Relaxed structures from a DFT study of Fe on Si's site in SiC (P63mc)

They can include metastable forms and reference structures, such as a clean host or a free molecule. Learned potentials proposed many of the starting structures, and made any amorphous part.

A periodic cell (C92FeSi91, charge -2, atomic moments summing to 3.4 μB), relaxed in r2SCAN:
184
Lattice="1.5389 7.9964 10.0772 10.7724 7.9964 0 -9.2335 10.6619 0" pbc="T T T"
Si -1.548 2.668 0.021
Si 1.546 2.671 0.02
Si -3.082 5.328 0.003
Si -0.001 5.321 0.008
Si 3.081 5.33 0.004
Si 6.157 5.333 0.005
Si -4.62 8 0.004
Si -1.54 7.991 0.005
Si 1.54 7.992 0.005
Si 4.62 8 0.004
Si 7.702 7.997 0.009
Si -6.166 10.669 0.009
Si -3.082 10.664 0.003
Si -0.001 10.66 0.001
Si 3.076 10.663 0.002
Si 6.158 10.665 0.002
Si -4.62 13.332 0.005
Si -1.539 13.327 0.002
Si 1.542 13.328 0
Si 4.62 13.326 0.003
Si 0.003 15.989 0.005
Si 3.076 15.992 0.006
Si 1.537 18.65 0.03
C 1.648 2.737 1.841
C 9.126 10.732 1.841
C 0 5.333 1.891
C 3.09 5.356 1.892
C -4.62 8.004 1.892
C -1.54 7.998 1.893
C 1.538 7.998 1.893
C 4.62 8.003 1.892
C 7.697 7.996 1.892
C -6.16 10.664 1.893
C -3.079 10.658 1.891
C -0.003 10.658 1.89
C 3.07 10.66 1.89
C 6.136 10.66 1.889
C -4.596 13.326 1.891
C -1.537 13.317 1.891
C 1.54 13.32 1.89
C 4.62 13.32 1.891
C 7.684 13.352 1.89
C -3.076 15.993 1.892
C -0.013 15.968 1.893
C 3.091 15.97 1.893
C 1.537 18.528 1.855
Si -1.549 4.425 2.512
Si 1.549 4.427 2.512
Si -3.084 7.113 2.521
Si -0.001 7.098 2.522
Si 3.083 7.114 2.522
Si 6.164 7.112 2.519
Si -4.628 9.78 2.521
Si -1.542 9.771 2.523
Si 1.536 9.772 2.523
Si 4.614 9.777 2.52
Si 7.713 9.791 2.508
Fe 10.778 9.775 2.524
Si -3.076 12.437 2.52
Si 0.001 12.435 2.519
Si 3.08 12.436 2.519
Si 6.161 12.435 2.517
Si -6.173 12.458 2.511
Si -4.618 15.104 2.518
Si -1.54 15.095 2.519
Si 1.539 15.101 2.516
Si 4.618 15.098 2.519
Si 0.019 17.766 2.511
Si 3.056 17.767 2.512
C 1.542 4.438 4.416
C -0.002 7.104 4.418
C 3.08 7.109 4.418
C -4.623 9.774 4.417
C -1.542 9.771 4.417
C 1.537 9.772 4.417
C 4.616 9.774 4.416
C 7.694 9.772 4.412
C -6.156 12.439 4.414
C -3.078 12.436 4.416
C 0.001 12.437 4.414
C 3.078 12.438 4.414
C 6.157 12.438 4.414
C 9.23 12.435 4.415
C -4.616 15.104 4.415
C -1.54 15.1 4.415
C 1.538 15.101 4.413
C 4.617 15.101 4.415
C 7.691 15.106 4.418
C -3.075 17.77 4.416
C 0.001 17.761 4.416
C 3.074 17.762 4.417
C 1.538 20.422 4.555
Si -0.001 5.316 5.033
Si -1.54 7.993 5.042
Si 1.537 7.992 5.041
Si 4.62 7.996 5.041
Si 9.253 10.641 5.039
Si -3.084 10.66 5.038
Si -0.003 10.66 5.042
Si 3.078 10.661 5.041
Si 6.165 10.658 5.036
Si -4.625 13.325 5.035
Si -1.541 13.326 5.038
Si 1.539 13.328 5.04
Si 4.619 13.327 5.038
Si 7.7 13.321 5.038
Si -6.16 15.987 5.037
Si -3.078 15.993 5.038
Si 0 15.995 5.038
Si 3.075 15.996 5.038
Si 6.153 15.995 5.04
Si -1.528 18.661 5.034
Si 1.537 18.675 5.049
Si 4.602 18.662 5.034
Si 3.056 21.303 5.04
C 1.538 7.992 6.928
C -3.083 10.66 6.924
C -0.003 10.659 6.927
C 3.078 10.662 6.927
C 6.156 10.662 6.925
C -4.614 13.329 6.928
C -1.539 13.33 6.923
C 1.538 13.325 6.927
C 4.616 13.331 6.924
C 7.691 13.328 6.931
C 10.77 13.322 6.926
C -6.149 15.992 6.927
C -3.075 15.995 6.928
C 0 15.988 6.931
C 3.077 15.989 6.931
C 6.153 15.994 6.93
C 9.232 15.989 6.93
C -4.616 18.659 6.93
C -1.537 18.659 6.93
C 4.613 18.659 6.929
C -0.013 21.33 6.948
C 3.092 21.331 6.947
C 1.538 18.639 6.951
Si 0 8.882 7.568
Si 3.075 8.884 7.567
Si 1.537 11.548 7.567
Si -1.545 11.553 7.555
Si 4.621 11.553 7.556
Si 7.694 11.55 7.568
Si -3.078 14.218 7.559
Si 0 14.214 7.562
Si 3.076 14.214 7.563
Si 6.155 14.216 7.561
Si 9.235 14.21 7.562
Si -7.695 16.871 7.558
Si -4.616 16.883 7.562
Si -1.536 16.884 7.56
Si 1.538 16.877 7.569
Si 4.613 16.884 7.56
Si 7.694 16.881 7.561
Si -3.076 19.548 7.56
Si 0.004 19.548 7.561
Si 3.072 19.549 7.56
Si 6.151 19.548 7.558
Si 1.539 22.205 7.561
Si 4.618 22.212 7.567
C -1.551 11.557 9.431
C 4.628 11.559 9.433
C 3.078 24.864 9.439
C 3.075 8.886 9.454
C 1.537 11.55 9.45
C -3.079 14.221 9.453
C -0.002 14.213 9.456
C 3.078 14.214 9.457
C 6.158 14.221 9.455
C 9.235 14.214 9.456
C -4.617 16.885 9.456
C -1.539 16.881 9.457
C 1.538 16.874 9.464
C 4.617 16.882 9.456
C 7.696 16.883 9.454
C 10.772 16.88 9.453
C -3.08 19.548 9.456
C -0.002 19.544 9.46
C 3.077 19.545 9.459
C 6.153 19.546 9.452
C -1.54 22.215 9.462
C 1.54 22.207 9.458
C 4.625 22.211 9.46

A periodic cell (C92FeSi91), relaxed in r2SCAN:
184
Lattice="1.5389 7.9964 10.0772 10.7724 7.9964 0 -9.2335 10.6619 0" pbc="T T T"
Si -3.076 5.33 0
Si 0 5.329 0
Si 3.075 5.33 -0.001
Si 6.154 5.332 -0.001
Si -4.616 7.997 -0.001
Si -6.157 10.663 0
Si -4.619 13.325 -0.001
C 1.551 2.672 1.881
C 0 5.334 1.889
C 3.079 5.332 1.888
C -4.615 7.995 1.887
C -1.539 7.997 1.887
C 1.538 7.998 1.887
C 4.614 7.995 1.887
C 7.69 7.993 1.886
C -6.152 10.659 1.889
C -3.076 10.662 1.886
C 0 10.662 1.887
C 3.077 10.663 1.886
C 6.154 10.661 1.887
C 9.223 10.667 1.881
C -4.615 13.327 1.889
C -1.539 13.328 1.887
C 1.539 13.329 1.886
C 4.618 13.328 1.886
C 7.695 13.326 1.888
C -3.08 15.991 1.887
C -0.002 15.991 1.886
C 3.078 15.992 1.887
C 1.537 18.645 1.881
Si -1.532 4.445 2.526
Si 1.534 4.447 2.527
Si -3.077 7.108 2.519
Si -0.001 7.11 2.517
Si 3.075 7.11 2.52
Si 6.152 7.106 2.518
Si -4.613 9.772 2.518
Si -1.539 9.774 2.518
Si 1.539 9.774 2.517
Si 4.614 9.772 2.519
Si 7.694 9.765 2.526
Fe 10.773 9.773 2.511
Si -6.153 12.431 2.527
Si -3.077 12.437 2.52
Si 0 12.439 2.518
Si 3.078 12.44 2.518
Si 6.156 12.438 2.521
Si -4.618 15.103 2.523
Si -1.542 15.104 2.52
Si 1.538 15.106 2.52
Si 4.619 15.104 2.52
Si -0.008 17.772 2.526
Si 3.083 17.774 2.526
C 1.542 4.448 4.417
C -0.001 7.107 4.412
C 3.078 7.11 4.413
C -4.619 9.774 4.413
C -1.54 9.773 4.412
C 1.537 9.773 4.412
C 4.614 9.774 4.413
C 7.689 9.773 4.415
C -6.151 12.44 4.417
C -3.077 12.438 4.414
C 0 12.438 4.412
C 3.076 12.439 4.412
C 6.154 12.439 4.415
C 9.23 12.442 4.417
C -4.616 15.105 4.417
C -1.54 15.102 4.414
C 1.538 15.104 4.415
C 4.616 15.103 4.414
C 7.692 15.105 4.413
C -3.077 17.77 4.412
C -0.003 17.765 4.416
C 3.08 17.766 4.416
C 1.539 20.436 4.43
Si -0.001 5.33 5.039
Si -1.541 7.995 5.035
Si 1.537 7.996 5.035
Si 4.618 7.997 5.035
Si -3.079 10.661 5.036
Si -0.002 10.661 5.035
Si 3.075 10.662 5.035
Si 6.153 10.661 5.037
Si 9.23 10.662 5.031
Si -4.614 13.328 5.039
Si -1.539 13.326 5.037
Si 1.538 13.328 5.036
Si 4.615 13.327 5.037
Si 7.692 13.329 5.039
Si -6.154 15.996 5.039
Si -3.077 15.994 5.038
Si -0.002 15.991 5.039
Si 3.078 15.992 5.039
Si 6.154 15.994 5.037
Si -1.538 18.658 5.039
Si 1.538 18.656 5.03
Si 4.615 18.66 5.04
Si 3.08 21.326 5.031
C 1.538 7.998 6.923
C -3.078 10.662 6.925
C 0 10.661 6.923
C 3.076 10.661 6.923
C 6.153 10.662 6.926
C -4.614 13.328 6.928
C -1.538 13.327 6.926
C 1.538 13.328 6.923
C 4.614 13.327 6.926
C 7.691 13.329 6.927
C 10.772 13.33 6.927
C -6.153 15.996 6.927
C -3.077 15.993 6.927
C -0.001 15.991 6.927
C 3.078 15.991 6.927
C 6.154 15.993 6.926
C 9.231 15.993 6.923
C -4.615 18.658 6.923
C -1.54 18.658 6.927
C 1.539 18.657 6.926
C 4.618 18.658 6.927
C -0.003 21.325 6.927
C 3.08 21.326 6.927
Si -0.003 8.883 7.552
Si 3.079 8.884 7.552
Si -1.539 11.55 7.554
Si 4.614 11.55 7.554
Si 1.538 11.552 7.552
Si 7.69 11.552 7.557
Si -3.076 14.216 7.558
Si 0 14.215 7.558
Si 3.076 14.215 7.558
Si 6.153 14.216 7.557
Si 9.231 14.217 7.555
Si -7.694 16.883 7.554
Si -4.615 16.883 7.557
Si -1.538 16.881 7.557
Si 1.538 16.88 7.556
Si 4.615 16.881 7.557
Si 7.693 16.881 7.555
Si -3.078 19.547 7.557
Si 0 19.547 7.554
Si 3.078 19.547 7.554
Si 6.156 19.548 7.557
Si 1.539 22.214 7.554
Si 4.619 22.215 7.556
C 3.078 8.883 9.444
C -1.54 11.55 9.449
C 1.538 11.551 9.445
C 4.616 11.55 9.45
C 7.692 16.881 9.45
C 10.768 16.88 9.445
C 0 19.547 9.45
C 3.078 19.547 9.45
C 3.077 24.878 9.45
C -3.076 14.216 9.453
C 0.001 14.215 9.452
C 3.076 14.216 9.452
C 6.153 14.215 9.452
C 9.231 14.216 9.45
C -4.615 16.883 9.452
C -1.538 16.882 9.452
C 1.538 16.881 9.451
C 4.616 16.881 9.451
C -3.079 19.546 9.451
C 6.157 19.548 9.451
C -1.541 22.213 9.453
C 1.539 22.213 9.45
C 4.617 22.214 9.452
Si 1.537 8.005 10.068
Si 0.005 10.658 10.068
Si 3.071 10.658 10.067
Si 0 15.993 10.076
Si 3.077 15.993 10.076
Si 6.154 15.992 10.076
Si 9.23 15.992 10.075
Si -1.539 18.659 10.075
Si 1.539 18.659 10.075
Si 4.617 18.658 10.074
Si 7.695 18.657 10.076
Si -0.001 21.324 10.075
Si 3.078 21.324 10.075
Si 6.157 21.324 10.075
Si 1.537 23.991 10.075
Si 4.618 23.992 10.075

A periodic cell (C92FeSi91, charge +2, atomic moments summing to 2 μB), relaxed in r2SCAN:
184
Lattice="1.5389 7.9964 10.0772 10.7724 7.9964 0 -9.2335 10.6619 0" pbc="T T T"
C 1.539 2.667 1.886
C 0 5.339 1.883
C 3.073 5.323 1.884
C -4.615 7.993 1.884
C -1.539 7.999 1.883
C 1.539 7.999 1.884
C 4.612 7.994 1.883
C 7.686 7.992 1.882
C -6.149 10.658 1.883
C -3.075 10.665 1.883
C 0.001 10.666 1.883
C 3.08 10.666 1.883
C 6.161 10.664 1.883
C 9.228 10.666 1.882
C -4.626 13.329 1.885
C -1.54 13.333 1.882
C 1.539 13.332 1.883
C 4.616 13.33 1.883
C 7.697 13.32 1.884
C -3.083 15.991 1.884
C 0.003 15.999 1.883
C 3.073 15.999 1.883
C 1.537 18.652 1.884
Si -1.527 4.48 2.536
Si 1.525 4.479 2.537
Si -3.073 7.113 2.518
Si 0 7.124 2.516
Si 3.072 7.113 2.518
Si 6.141 7.101 2.518
Si 7.669 9.745 2.536
Si -4.601 9.767 2.518
Si -1.536 9.777 2.515
Si 1.539 9.777 2.514
Si 4.61 9.771 2.519
Fe 10.769 9.773 2.51
Si -6.13 12.409 2.539
Si -3.075 12.437 2.519
Si 0.001 12.441 2.516
Si 3.077 12.442 2.518
Si 6.154 12.441 2.521
Si -4.619 15.104 2.522
Si -1.547 15.105 2.52
Si 1.538 15.104 2.521
Si 4.623 15.104 2.52
Si -0.039 17.763 2.537
Si 3.115 17.763 2.538
C 1.539 4.452 4.415
C 0 7.111 4.409
C 3.076 7.111 4.409
C -4.614 9.774 4.411
C -1.538 9.775 4.409
C 1.538 9.775 4.408
C 4.614 9.773 4.409
C 7.687 9.771 4.414
C -6.148 12.437 4.416
C -3.077 12.439 4.41
C -0.001 12.44 4.41
C 3.077 12.44 4.411
C 6.155 12.44 4.412
C 9.232 12.448 4.414
C -4.618 15.105 4.413
C -1.542 15.104 4.411
C 1.538 15.106 4.413
C 4.618 15.104 4.411
C 7.695 15.107 4.409
C -3.08 17.77 4.411
C -0.007 17.766 4.415
C 3.085 17.766 4.415
C 1.54 20.437 4.394
Si -0.001 5.344 5.044
Si -1.54 8 5.033
Si 1.538 8.001 5.032
Si 4.615 7.998 5.034
Si -3.074 10.662 5.036
Si 0 10.663 5.03
Si 3.074 10.664 5.03
Si 6.142 10.666 5.037
Si 9.194 10.686 5.03
Si -4.605 13.332 5.041
Si -1.538 13.326 5.035
Si 1.538 13.326 5.033
Si 4.613 13.327 5.035
Si 7.684 13.337 5.039
Si -6.148 16.003 5.039
Si -3.078 15.993 5.038
Si -0.003 15.982 5.039
Si 3.08 15.982 5.039
Si 6.156 15.993 5.037
Si 1.54 18.614 5.03
Si -1.549 18.654 5.045
Si 4.627 18.654 5.046
Si 3.117 21.348 5.031
C 1.538 8 6.921
C -3.076 10.662 6.925
C 0 10.664 6.921
C 3.077 10.663 6.921
C 6.154 10.662 6.923
C -4.617 13.328 6.925
C -1.539 13.327 6.924
C 1.539 13.331 6.922
C 4.616 13.326 6.924
C 7.693 13.329 6.923
C 10.772 13.333 6.926
C -6.157 15.996 6.925
C -3.079 15.992 6.924
C -0.001 15.994 6.923
C 3.078 15.993 6.923
C 6.156 15.992 6.923
C 9.232 15.995 6.921
C -4.616 18.658 6.922
C -1.541 18.658 6.924
C 1.538 18.667 6.912
C 4.619 18.658 6.926
C 0.004 21.323 6.913
C 3.071 21.323 6.913
Si -0.004 8.886 7.54
Si 3.081 8.885 7.541
Si -1.538 11.551 7.548
Si 1.539 11.556 7.54
Si 4.613 11.55 7.548
Si -7.694 16.889 7.549
Si 7.688 11.555 7.552
Si -3.076 14.215 7.556
Si -0.001 14.216 7.553
Si 3.078 14.216 7.553
Si 6.153 14.217 7.555
Si 9.229 14.22 7.554
Si -4.615 16.882 7.554
Si -1.541 16.879 7.556
Si 1.539 16.877 7.552
Si 4.619 16.879 7.556
Si 7.693 16.882 7.553
Si -3.08 19.547 7.555
Si -0.004 19.547 7.551
Si 3.082 19.546 7.551
Si 6.16 19.547 7.557
Si 1.538 22.219 7.551
Si 4.621 22.216 7.552
C 3.082 8.884 9.443
C 1.539 11.556 9.442
C 0.001 14.218 9.449
C 3.076 14.217 9.448
C 6.152 14.213 9.45
C 9.231 14.219 9.449
C -4.616 16.881 9.45
C -1.539 16.883 9.449
C 1.539 16.886 9.445
C 4.616 16.882 9.449
C 7.693 16.881 9.449
C 10.768 16.882 9.442
C -3.078 19.547 9.449
C 0.001 19.55 9.443
C 3.078 19.549 9.444
C -1.541 22.212 9.447
C 1.538 22.217 9.444
C 4.613 22.215 9.447
C 4.613 11.549 9.455
C -1.537 11.55 9.456
C -3.076 14.214 9.451
C 6.158 19.548 9.451
C 3.077 24.883 9.455
Si 1.538 8.013 10.031
Si 0.012 10.658 10.03
Si 3.065 10.656 10.03
Si -1.536 13.331 10.072
Si 1.538 13.337 10.067
Si 4.612 13.33 10.071
Si 7.691 13.327 10.072
Si -3.075 15.991 10.072
Si -0.001 15.997 10.071
Si 3.077 15.997 10.071
Si 6.151 15.992 10.071
Si 9.225 15.991 10.067
Si -4.609 18.654 10.068
Si -1.536 18.659 10.072
Si 1.539 18.661 10.072
Si 4.617 18.659 10.072
Si 7.693 18.655 10.071
Si -3.078 21.32 10.072
Si -0.001 21.325 10.071
Si 3.075 21.324 10.072
Si 6.156 21.325 10.072
Si 1.534 23.992 10.071
Si 4.619 23.992 10.071

A periodic cell (C92FeSi91, charge -1, atomic moments summing to 4.2 μB), relaxed in r2SCAN:
184
Lattice="1.5389 7.9964 10.0772 10.7724 7.9964 0 -9.2335 10.6619 0" pbc="T T T"
Si -1.547 2.67 0.008
Si 1.546 2.669 0.008
Si -3.081 5.33 0.003
Si 0 5.325 0.006
Si 3.082 5.33 0.003
Si 6.159 5.332 0.003
Si -4.621 7.997 0.003
Si -1.541 7.992 0.005
Si 1.539 7.991 0.006
Si 4.619 7.997 0.003
Si 7.7 7.998 0.005
Si -6.16 10.664 0.006
Si -3.081 10.661 0.005
Si -0.003 10.657 0.005
Si 3.076 10.659 0.004
Si 6.154 10.663 0.003
Si -4.616 13.329 0.005
Si -1.539 13.325 0.005
Si 1.538 13.324 0.003
Si 4.615 13.326 0.004
Si 0.002 15.989 0.003
Si 3.076 15.99 0.005
Si 1.539 18.649 0.009
C 1.635 2.721 1.853
C 0 5.33 1.891
C 3.089 5.347 1.89
C -4.621 7.999 1.89
C -1.541 7.995 1.893
C 1.54 7.994 1.893
C 4.619 8.002 1.891
C 7.696 7.995 1.89
C -6.157 10.662 1.891
C -3.079 10.658 1.893
C -0.003 10.658 1.894
C 3.07 10.659 1.893
C 6.137 10.661 1.891
C 9.138 10.716 1.852
C -4.596 13.326 1.893
C -1.535 13.32 1.894
C 1.54 13.321 1.892
C 4.617 13.321 1.891
C 7.684 13.344 1.89
C -3.074 15.994 1.891
C -0.009 15.974 1.892
C 3.086 15.975 1.892
C 1.539 18.547 1.853
Si -1.548 4.437 2.515
Si 1.548 4.438 2.515
Si -3.084 7.112 2.52
Si -0.001 7.101 2.52
Si 3.085 7.111 2.52
Si 6.161 7.112 2.519
Si -4.626 9.775 2.519
Si -1.542 9.77 2.521
Si 1.535 9.769 2.522
Si 4.613 9.775 2.521
Si 7.695 9.781 2.515
Fe 10.773 9.773 2.522
Si -6.155 12.448 2.517
Si -3.073 12.436 2.52
Si 0.001 12.435 2.523
Si 3.078 12.435 2.523
Si 6.157 12.436 2.519
Si -4.613 15.105 2.518
Si -1.539 15.097 2.52
Si 1.539 15.101 2.521
Si 4.617 15.098 2.52
Si 0.009 17.763 2.517
Si 3.069 17.764 2.517
C 1.54 4.441 4.415
C 0 7.106 4.415
C 3.078 7.107 4.415
C -4.618 9.772 4.414
C -1.539 9.772 4.416
C 1.538 9.771 4.416
C 4.614 9.773 4.416
C 7.693 9.773 4.415
C -6.155 12.439 4.417
C -3.077 12.437 4.416
C 0 12.437 4.418
C 3.077 12.437 4.418
C 6.155 12.437 4.416
C 9.23 12.437 4.415
C -4.617 15.103 4.415
C -1.541 15.102 4.416
C 1.538 15.102 4.418
C 4.617 15.102 4.416
C 7.693 15.104 4.415
C -3.079 17.769 4.415
C 0 17.766 4.418
C 3.076 17.767 4.418
C 1.538 20.433 4.526
Si -0.002 5.323 5.033
Si -1.539 7.993 5.039
Si 1.538 7.993 5.041
Si 4.616 7.995 5.04
Si -3.081 10.66 5.037
Si 0 10.659 5.043
Si 3.077 10.659 5.043
Si 6.16 10.658 5.037
Si 9.239 10.657 5.047
Si -4.621 13.325 5.038
Si -1.54 13.328 5.039
Si 1.539 13.327 5.041
Si 4.618 13.327 5.038
Si 7.698 13.323 5.038
Si -6.159 15.988 5.037
Si -3.08 15.992 5.038
Si -0.001 15.996 5.039
Si 3.077 15.995 5.039
Si 6.155 15.992 5.038
Si -1.536 18.66 5.035
Si 1.538 18.664 5.048
Si 4.611 18.66 5.035
Si 3.071 21.319 5.047
C 1.539 7.994 6.927
C -3.08 10.66 6.924
C -0.002 10.662 6.929
C 3.078 10.662 6.929
C 6.157 10.661 6.926
C -4.616 13.326 6.929
C -1.539 13.328 6.925
C 1.539 13.326 6.929
C 4.618 13.327 6.925
C 7.694 13.327 6.929
C 10.771 13.325 6.923
C -6.154 15.99 6.925
C -3.079 15.992 6.928
C 0 15.99 6.931
C 3.077 15.99 6.931
C 6.156 15.993 6.928
C 9.234 15.992 6.927
C 1.538 18.645 6.947
C -4.617 18.658 6.928
C -1.54 18.656 6.928
C 4.616 18.656 6.928
C -0.01 21.327 6.945
C 3.086 21.327 6.945
Si 0 8.884 7.565
Si 3.078 8.884 7.565
Si 1.539 11.549 7.566
Si -1.544 11.552 7.557
Si 4.622 11.55 7.556
Si 7.693 11.55 7.566
Si -3.079 14.214 7.559
Si -0.001 14.214 7.56
Si 3.08 14.213 7.56
Si 6.157 14.216 7.558
Si 9.235 14.214 7.558
Si -7.695 16.875 7.555
Si -4.62 16.881 7.559
Si -1.54 16.88 7.559
Si 1.538 16.877 7.567
Si 4.616 16.88 7.56
Si 7.696 16.881 7.56
Si -3.078 19.547 7.56
Si -0.001 19.545 7.563
Si 3.076 19.545 7.562
Si 6.154 19.545 7.559
Si 1.538 22.21 7.561
Si 4.618 22.212 7.565
C -1.551 11.556 9.438
C 4.627 11.556 9.438
C 3.078 24.865 9.438
C 3.078 8.884 9.454
C 1.539 11.55 9.454
C -3.081 14.217 9.453
C -0.001 14.214 9.454
C 3.079 14.213 9.454
C 6.159 14.218 9.453
C 9.236 14.216 9.453
C -4.618 16.881 9.453
C -1.54 16.88 9.455
C 1.538 16.874 9.462
C 4.615 16.879 9.456
C 7.695 16.881 9.453
C 10.773 16.881 9.453
C -3.078 19.547 9.455
C -0.002 19.543 9.46
C 3.076 19.541 9.459
C 6.151 19.545 9.454
C -1.538 22.214 9.46
C 1.538 22.208 9.457
C 4.618 22.209 9.458

A periodic cell (C92FeSi91, charge +1, atomic moments summing to 1 μB), relaxed in r2SCAN:
184
Lattice="1.5389 7.9964 10.0772 10.7724 7.9964 0 -9.2335 10.6619 0" pbc="T T T"
C 1.53 2.675 1.876
C -0.001 5.34 1.885
C 3.072 5.328 1.885
C -4.614 7.994 1.886
C -1.54 8.001 1.883
C 1.536 8 1.883
C 4.612 7.994 1.885
C 7.685 7.991 1.884
C -6.152 10.658 1.885
C -3.079 10.662 1.883
C 0 10.665 1.881
C 3.081 10.664 1.882
C 6.165 10.662 1.884
C 9.238 10.672 1.875
C -4.63 13.326 1.885
C -1.544 13.329 1.882
C 1.538 13.33 1.882
C 4.618 13.329 1.884
C 7.697 13.324 1.885
C -3.085 15.989 1.886
C -0.002 15.993 1.885
C 3.076 15.993 1.885
C 1.536 18.646 1.896
Si -1.529 4.464 2.533
Si 1.526 4.465 2.534
Si -3.074 7.111 2.52
Si -0.002 7.12 2.517
Si 3.07 7.112 2.518
Si 6.142 7.101 2.518
Si -4.608 9.768 2.519
Si -1.538 9.777 2.515
Si 1.538 9.777 2.513
Si 4.615 9.771 2.518
Si 7.689 9.753 2.529
Fe 10.77 9.768 2.506
Si -6.152 12.418 2.532
Si -3.08 12.435 2.519
Si -0.001 12.44 2.513
Si 3.077 12.44 2.514
Si 6.157 12.44 2.519
Si -4.624 15.102 2.521
Si -1.547 15.101 2.519
Si 1.537 15.103 2.517
Si 4.622 15.103 2.52
Si -0.029 17.763 2.531
Si 3.1 17.764 2.532
C 1.538 4.447 4.417
C -0.002 7.109 4.411
C 3.076 7.109 4.411
C -4.618 9.773 4.413
C -1.541 9.774 4.409
C 1.537 9.774 4.407
C 4.614 9.772 4.41
C 7.686 9.769 4.412
C -6.15 12.435 4.414
C -3.078 12.438 4.411
C -0.001 12.439 4.407
C 3.076 12.439 4.407
C 6.154 12.438 4.411
C 9.23 12.444 4.417
C -4.619 15.104 4.413
C -1.543 15.102 4.41
C 1.537 15.103 4.409
C 4.616 15.101 4.412
C 7.692 15.105 4.412
C -3.081 17.768 4.412
C -0.009 17.761 4.414
C 3.082 17.761 4.415
C 1.537 20.429 4.405
Si -0.002 5.338 5.044
Si -1.542 7.999 5.034
Si 1.537 7.999 5.032
Si 4.615 7.997 5.036
Si -3.078 10.662 5.036
Si -0.002 10.662 5.029
Si 3.074 10.662 5.029
Si 6.146 10.664 5.036
Si 9.21 10.668 5.027
Si -4.61 13.329 5.039
Si -1.538 13.325 5.034
Si 1.537 13.326 5.032
Si 4.613 13.325 5.036
Si 7.687 13.332 5.04
Si -6.152 15.999 5.04
Si -3.079 15.991 5.038
Si -0.004 15.982 5.039
Si 3.078 15.982 5.039
Si 6.154 15.992 5.038
Si 1.537 18.629 5.028
Si -1.547 18.653 5.044
Si 4.62 18.653 5.044
Si 3.097 21.33 5.026
C 1.538 7.997 6.922
C -3.079 10.662 6.925
C -0.001 10.661 6.919
C 3.076 10.661 6.919
C 6.152 10.662 6.923
C -4.616 13.328 6.925
C -1.54 13.327 6.923
C 1.537 13.327 6.919
C 4.614 13.328 6.925
C 7.691 13.33 6.926
C 10.771 13.33 6.929
C -6.156 15.996 6.928
C -3.078 15.993 6.926
C -0.003 15.991 6.924
C 3.077 15.991 6.924
C 6.153 15.993 6.926
C 9.23 15.992 6.923
C -4.618 18.658 6.923
C -1.541 18.658 6.926
C 1.538 18.662 6.915
C 4.616 18.659 6.926
C 0 21.323 6.917
C 3.075 21.324 6.916
Si -0.004 8.883 7.543
Si 3.078 8.884 7.545
Si -1.539 11.55 7.548
Si 1.537 11.553 7.542
Si 4.612 11.551 7.548
Si 7.688 11.553 7.552
Si -3.077 14.216 7.556
Si -0.001 14.214 7.554
Si 3.074 14.215 7.555
Si 6.151 14.217 7.557
Si 9.229 14.217 7.557
Si -7.695 16.885 7.554
Si -4.615 16.882 7.556
Si -1.54 16.88 7.557
Si 1.537 16.877 7.552
Si 4.614 16.881 7.556
Si 7.692 16.881 7.554
Si -3.08 19.547 7.555
Si -0.003 19.547 7.552
Si 3.078 19.547 7.552
Si 6.156 19.547 7.556
Si 1.538 22.214 7.552
Si 4.619 22.214 7.553
C 3.077 8.882 9.444
C -1.539 11.55 9.45
C 1.536 11.554 9.439
C 4.612 11.55 9.45
C -0.001 14.216 9.449
C 3.075 14.217 9.45
C -1.54 16.882 9.45
C 1.537 16.885 9.446
C 4.615 16.882 9.449
C 7.692 16.88 9.45
C 10.767 16.879 9.443
C -3.081 19.547 9.45
C -0.002 19.549 9.445
C 3.078 19.55 9.446
C 6.158 19.546 9.45
C -1.543 22.211 9.448
C 1.537 22.215 9.447
C 4.617 22.213 9.448
C -3.076 14.215 9.451
C 6.15 14.215 9.451
C 9.229 14.215 9.452
C -4.617 16.881 9.451
C 3.076 24.882 9.458
Si 0.007 10.657 10.043
Si 3.066 10.657 10.044
Si 1.536 8.011 10.054
Si -1.538 13.329 10.072
Si 1.537 13.332 10.069
Si 4.611 13.329 10.072
Si 7.688 13.326 10.074
Si -3.076 15.992 10.074
Si -0.001 15.995 10.072
Si 3.076 15.996 10.071
Si 6.151 15.992 10.073
Si 9.226 15.99 10.07
Si -4.614 18.655 10.071
Si -1.539 18.658 10.072
Si 1.539 18.661 10.07
Si 4.617 18.659 10.071
Si 7.695 18.656 10.071
Si -3.082 21.322 10.071
Si -0.002 21.325 10.071
Si 3.077 21.326 10.071
Si 6.158 21.323 10.073
Si 1.533 23.99 10.073
Si 4.619 23.989 10.073
